Relaxed surfaces of LiEr3In4 (P4/mmm)

Miller indices refer to the conventional cell with roughly a = 3.5 Å, c = 16.1 Å. A slab's termination, or an adsorbate's site, needn't be the most stable one. Unless it was free, the lattice is the bulk crystal's, which may come from another functional.

A (001) slab with In2Li3 beyond the crystal's formula (Er3In6Li4, net moment 0.4 μB), relaxed in r2SCAN+rVV10:
13
Lattice="3.4116 0 0 0 3.4116 0 0 0 38.7327" pbc="T T F"
Li 0 0 8.267
In 1.706 1.706 9.787
Li 0 0 11.403
In 1.706 1.706 12.939
Er 0 0 15.076
In 1.706 1.706 17.211
Er 0 0 19.366
In 1.706 1.706 21.521
Er 0 0 23.657
In 1.706 1.706 25.794
Li 0 0 27.33
In 1.706 1.706 28.946
Li 0 0 30.466

A (001) slab with ErIn2Li2 beyond the crystal's formula (Er4In6Li3, net moment 0.1 μB), relaxed in r2SCAN+rVV10:
13
Lattice="3.4116 0 0 0 3.4116 0 0 0 39.9244" pbc="T T F"
Li 0 0 8.144
In 1.706 1.706 9.751
Er 0 0 11.959
In 1.706 1.706 14.102
Er 0 0 16.267
In 1.706 1.706 18.387
Li 0 0 19.962
In 1.706 1.706 21.537
Er 0 0 23.657
In 1.706 1.706 25.822
Er 0 0 27.965
In 1.706 1.706 30.174
Li 0 0 31.78

A (001) slab with Li beyond the crystal's formula (Er3In4Li2, net moment 0.3 μB), relaxed in r2SCAN+rVV10:
9
Lattice="3.4116 0 0 0 3.4116 0 0 0 31.3124" pbc="T T F"
Li 0 0 7.521
In 1.706 1.706 9.131
Er 0 0 11.334
In 1.706 1.706 13.486
Er 0 0 15.656
In 1.706 1.706 17.826
Er 0 0 19.978
In 1.706 1.706 22.182
Li 0 0 23.792

A (001) slab with Li3 beyond the crystal's formula (Er3In4Li4, net moment 0.7 μB), relaxed in r2SCAN+rVV10:
11
Lattice="3.4116 0 0 0 3.4116 0 0 0 34.446" pbc="T T F"
Li 1.706 1.706 7.479
Li 0 0 9.24
In 1.706 1.706 10.739
Er 0 0 12.911
In 1.706 1.706 15.061
Er 0 0 17.223
In 1.706 1.706 19.385
Er 0 0 21.535
In 1.706 1.706 23.707
Li 0 0 25.206
Li 1.706 1.706 26.967
